Relaxed structures: RuAl(110) on Al2O3(0001) (corundum structure)

The metal film is strained to fit the substrate, and the learned potential PET-MAD placed it. DFT then relaxed the substrate's upper half and the film's two nearest planes, with the rest of the film rigid.

The substrate's slab alone (32 Al and 48 O atoms), relaxed in r2SCAN+rVV10:
80
Lattice="0 8.2309 0 -9.5042 0 0 0 0 26.485" pbc="T T F"
Al -4.754 2.741 5.5
Al -0.002 2.741 5.5
Al -7.13 6.857 5.5
Al -2.378 6.857 5.5
O -7.935 0.101 5.658
O -3.183 0.101 5.658
O -5.628 1.307 5.658
O -0.876 1.307 5.658
O -7.826 2.702 5.659
O -3.074 2.702 5.659
O -5.559 4.216 5.658
O -0.807 4.216 5.658
O -8.004 5.422 5.658
O -3.252 5.422 5.658
O -5.45 6.817 5.659
O -0.698 6.817 5.659
Al -7.13 4.114 6.536
Al -2.378 4.114 6.536
Al -4.754 8.229 6.536
Al -0.002 8.229 6.536
Al -7.13 1.37 6.803
Al -2.377 1.37 6.803
Al -4.754 5.486 6.803
Al -0.002 5.486 6.803
O -8.77 1.281 7.804
O -4.017 1.281 7.804
O -6.387 2.836 7.804
O -1.635 2.836 7.804
O -8.607 4.111 7.804
O -3.855 4.111 7.804
O -6.393 5.396 7.804
O -1.641 5.396 7.804
O -8.763 6.952 7.804
O -4.011 6.952 7.804
O -6.231 8.226 7.804
O -1.479 8.226 7.804
Al -4.752 2.744 8.661
Al 0 2.744 8.661
Al -7.128 6.859 8.661
Al -2.376 6.859 8.661
Al -4.753 -0.001 9.115
Al 0 -0.001 9.115
Al -7.129 4.115 9.115
Al -2.376 4.115 9.115
O -5.487 1.46 9.988
O -0.735 1.46 9.988
O -8.026 2.749 9.988
O -3.274 2.749 9.988
O -5.497 4.021 9.988
O -0.745 4.021 9.988
O -7.863 5.575 9.988
O -3.111 5.575 9.988
O -5.65 6.864 9.988
O -0.898 6.864 9.988
O -7.873 8.136 9.988
O -3.121 8.136 9.988
Al -7.129 1.371 10.989
Al -2.377 1.371 10.989
Al -4.753 5.486 10.989
Al -0.001 5.486 10.989
Al -4.753 2.743 11.26
Al -0.001 2.743 11.26
Al -7.129 6.858 11.26
Al -2.377 6.858 11.26
O -6.434 0.039 12.133
O -1.681 0.039 12.133
O -8.63 1.434 12.133
O -3.878 1.434 12.133
O -6.324 2.639 12.133
O -1.572 2.639 12.133
O -8.81 4.155 12.133
O -4.058 4.155 12.133
O -6.254 5.549 12.133
O -1.502 5.549 12.133
O -8.7 6.754 12.133
O -3.948 6.754 12.133
Al -7.129 4.114 12.281
Al -2.377 4.114 12.281
Al -4.753 8.23 12.281
Al -0.001 8.23 12.281

The strained film alone (24 Al and 24 Ru atoms), relaxed in r2SCAN+rVV10:
48
Lattice="0 8.2309 0 -9.5042 0 0 0 0 26.485" pbc="T T F"
Al -8.239 0.885 14.528
Al -5.071 0.885 14.528
Al -1.903 0.885 14.528
Ru -6.655 2.943 14.511
Ru -3.487 2.943 14.511
Ru -0.319 2.943 14.511
Al -8.239 5.001 14.528
Al -5.071 5.001 14.528
Al -1.903 5.001 14.528
Ru -6.655 7.058 14.511
Ru -3.487 7.058 14.511
Ru -0.319 7.058 14.511
Ru -6.655 0.884 16.576
Ru -3.487 0.884 16.576
Ru -0.319 0.884 16.576
Al -8.239 2.941 16.558
Al -5.071 2.941 16.558
Al -1.903 2.941 16.558
Ru -6.655 4.999 16.576
Ru -3.487 4.999 16.576
Ru -0.319 4.999 16.576
Al -8.239 7.057 16.558
Al -5.071 7.057 16.558
Al -1.903 7.057 16.558
Al -8.239 0.884 18.615
Al -5.071 0.884 18.615
Al -1.903 0.884 18.615
Ru -6.655 2.942 18.615
Ru -3.487 2.942 18.615
Ru -0.319 2.942 18.615
Al -8.239 5 18.615
Al -5.071 5 18.615
Al -1.903 5 18.615
Ru -6.655 7.057 18.615
Ru -3.487 7.057 18.615
Ru -0.319 7.057 18.615
Ru -6.655 0.884 20.72
Ru -3.487 0.884 20.72
Ru -0.319 0.884 20.72
Al -8.239 2.942 20.72
Al -5.071 2.942 20.72
Al -1.903 2.942 20.72
Ru -6.655 5 20.72
Ru -3.487 5 20.72
Ru -0.319 5 20.72
Al -8.239 7.057 20.72
Al -5.071 7.057 20.72
Al -1.903 7.057 20.72
